Relaxed surfaces of Hg3Zn3S2Se4 (Fdd2)

Miller indices refer to the conventional cell with roughly a = 8.2 Å, b = 24.7 Å, c = 11.4 Å. A slab's termination, or an adsorbate's site, needn't be the most stable one. Unless it was free, the lattice is the bulk crystal's, which may come from another functional.

A (010) slab (6 Hg, 4 S, 8 Se and 6 Zn atoms), relaxed in r2SCAN+rVV10:
24
Lattice="7.0503 0 0 -2.2352 6.6865 0 0 0 24.6986" pbc="T T F"
Se 3.521 2.365 6.878
Se -1.029 6.046 7.128
Hg 5.647 3.574 7.718
Zn 3.342 0.18 7.812
Zn 7.038 0.028 9.13
Hg 2.416 3.267 9.08
S 2.601 5.876 9.18
S 0.029 2.351 9.433
Se -1.089 5.697 11.093
Zn -1.017 3.252 11.312
Se 3.681 2.578 11.368
Hg 1.396 6.611 11.383
Se 0.156 2.578 13.331
Hg -2.129 6.611 13.315
Zn 2.508 3.252 13.386
Se 2.436 5.697 13.605
S 3.554 2.351 15.266
S -0.924 5.876 15.519
Zn 3.513 0.028 15.569
Hg 5.941 3.267 15.619
Zn 6.867 0.18 16.886
Hg 2.122 3.574 16.981
Se 2.496 6.046 17.57
Se -0.004 2.365 17.821

A (100) slab (18 Hg, 12 S, 24 Se and 18 Zn atoms), relaxed in r2SCAN+rVV10:
72
Lattice="11.4425 0 0 -5.7212 12.3688 0 0 0 24.727" pbc="T T F"
Se 4.382 1.899 6.827
Se 4.344 10.187 6.831
S -1.379 6.042 7.006
Se 9.948 2.199 7.099
Se -1.479 10.505 7.109
S 4.239 6.357 7.26
Hg 5.31 4.166 7.646
Hg 11.15 0.001 7.737
Zn -0.332 4.188 7.742
Hg -0.417 8.231 7.674
Zn 5.387 8.245 7.735
Zn 5.521 0.038 7.801
Hg 2.964 1.953 9.036
Hg 2.943 10.306 9.046
Zn 8.628 1.99 9.128
Hg -2.738 6.121 9.139
Zn -2.811 10.395 9.141
S 7.253 0.102 9.24
Se 1.553 4.222 9.19
Zn 3.029 6.198 9.218
Se 7.252 8.357 9.199
Se 7.223 3.975 9.46
Se 1.52 8.107 9.467
S -4.19 12.24 9.483
Se 10.116 1.911 11.121
Se -1.344 10.189 11.134
S 4.389 6.057 11.151
Se 4.334 2.182 11.37
Hg 0.045 4.18 11.428
Zn 5.752 4.186 11.415
S -1.374 6.313 11.406
Zn 0.026 8.166 11.417
Se 4.35 10.461 11.372
Zn -5.531 12.36 11.413
Hg 5.845 0.015 11.478
Hg 5.768 8.226 11.456
Hg 2.984 6.2 13.249
S 1.487 0.129 13.321
Zn 2.887 1.982 13.31
Hg 8.629 2.041 13.271
Zn -2.67 6.176 13.314
Hg -2.816 10.365 13.299
Zn 2.891 10.37 13.312
Se 7.21 4.277 13.355
Se 1.473 8.367 13.357
Se 1.516 4.004 13.593
Se 7.255 8.096 13.606
S 1.529 12.241 13.576
S -1.329 6.055 15.244
Se 4.38 1.923 15.26
Se 4.363 10.159 15.267
Zn 5.889 0.014 15.509
Se 10.113 2.173 15.528
S 4.392 6.287 15.487
Se -1.308 10.406 15.537
Zn 0.05 4.211 15.585
Zn 5.767 8.174 15.599
Hg -5.599 12.305 15.588
Hg 5.804 4.122 15.681
Hg 0.104 8.137 15.691
Zn 2.661 6.222 16.926
Zn 8.248 2.06 16.992
Hg 8.289 6.185 16.99
Zn -3.192 10.372 16.985
Hg 2.443 2.046 17.053
Hg 2.449 10.351 17.081
S 7.099 0.172 17.467
Se 1.381 4.32 17.618
Se 7.087 8.383 17.628
S -4.24 12.226 17.72
Se 7.204 4.003 17.896
Se 1.521 8.084 17.9

A (132) slab (30 Hg, 20 S, 40 Se and 30 Zn atoms), relaxed in r2SCAN+rVV10 with the first 24 atoms held:
120
Lattice="17.3462 0 0 5.8841 16.4659 0 0 0 22.601" pbc="T T F"
Se 6.423 5.448 11.153
Zn 18.691 8.811 11.232
S 8.381 10.943 11.186
Zn 7.152 12.927 11.232
Se 10.356 16.425 11.184
Hg 7.041 0.59 11.27
Se 0.805 1.456 11.309
Zn 16.568 3.311 11.308
Se 10.339 3.866 11.308
Hg 12.848 4.707 11.27
S 2.761 6.957 11.316
Zn 5.025 7.442 11.299
Se 12.298 9.325 11.295
Hg 10.866 11.547 11.312
Se 4.75 12.457 11.3
S 14.251 14.837 11.317
Hg 16.667 15.689 11.297
Zn 3.186 2.021 11.39
S 14.363 2.618 11.448
Hg 8.981 6.141 11.355
Se 16.356 8.1 11.442
Hg 14.796 10.233 11.37
Se 18.287 13.596 11.433
Zn 20.604 14.385 11.381
Se 2.456 6.85 6.891
Se 16.186 8.296 6.944
Se 21.747 12.351 6.858
S 0.506 1.316 7.009
Se 14.219 2.815 6.961
Se 10.304 16.175 7.042
Se 10.47 3.886 7.129
Se 8.372 10.686 7.079
S 18.142 13.735 7.101
S 6.453 5.151 7.154
Se 14.384 14.846 7.183
S 12.463 9.319 7.258
Hg 2.855 1.669 7.715
Zn 16.482 2.969 7.682
Hg 8.781 5.749 7.739
Hg 4.917 7.025 7.655
Zn 18.414 8.591 7.736
Zn 14.587 9.863 7.746
Hg 10.827 11.127 7.726
Hg 6.825 12.674 7.693
Zn 20.29 14.028 7.707
Zn 16.644 15.295 7.742
Hg 6.829 0.288 7.752
Zn 12.685 4.459 7.771
Zn 6.126 4.013 9.131
Hg 15.694 6.901 9.109
Zn 11.942 8.113 9.15
Hg 4.145 10.997 9.11
Hg 17.734 12.285 9.142
Hg 6.18 16.395 9.135
Se 11.219 0.695 9.151
Hg 13.777 1.486 9.175
Zn 9.82 2.715 9.154
Hg 2.224 5.56 9.182
S 13.207 6.151 9.181
Se 15.146 11.672 9.185
Zn 9.886 15.047 9.157
S 7.554 2.169 9.265
Se 17.059 4.612 9.305
Se 9.524 7.707 9.271
Zn 8.007 9.652 9.252
S 19.051 10.077 9.312
Se 11.447 13.154 9.26
Zn 13.83 13.749 9.276
Se 20.983 15.628 9.319
Se 3.764 3.392 9.424
Se 5.681 8.843 9.383
S 7.674 14.316 9.399
Se 17.081 4.793 13.224
Se 19.036 10.265 13.202
S 21.034 15.788 13.206
Se 11.461 0.802 13.348
S 3.657 3.234 13.309
Se 5.592 8.712 13.307
S 15.366 11.806 13.344
Zn 13.934 13.66 13.348
Se 7.58 14.179 13.287
Zn 13.882 1.292 13.353
Se 7.64 1.957 13.444
Hg 2.303 5.459 13.414
Se 13.383 6.261 13.366
S 9.587 7.49 13.442
Zn 11.826 8.155 13.436
Hg 8.095 9.625 13.427
Zn 17.654 12.289 13.447
Zn 9.96 2.734 13.482
Hg 6.091 4.14 13.471
Zn 15.758 6.847 13.507
Hg 4.213 11.001 13.534
Se 11.577 12.923 13.451
Hg 10.058 15.106 13.541
Hg 6.179 16.452 13.496
Zn 8.933 5.798 14.802
Hg 14.667 9.895 14.823
Zn 6.853 0.233 14.882
Zn 3.206 1.642 14.854
Hg 12.695 4.256 14.906
Zn 5.119 7.068 14.949
Hg 18.566 8.364 14.936
Zn 10.806 11.218 14.915
Zn 6.989 12.559 14.922
Hg 20.556 13.975 14.874
Hg 16.617 15.33 14.919
Hg 16.681 2.918 14.974
S 10.247 4.045 15.339
S 16.158 7.999 15.447
S 4.7 0.086 15.535
Se 14.224 2.31 15.549
Se 12.219 9.404 15.489
Se 14.127 14.868 15.453
S 4.873 12.263 15.622
Se 18.154 13.359 15.58
Se 1.049 1.15 15.745
Se 6.721 5.467 15.652
Se 2.919 6.596 15.723
Se 8.563 10.928 15.656
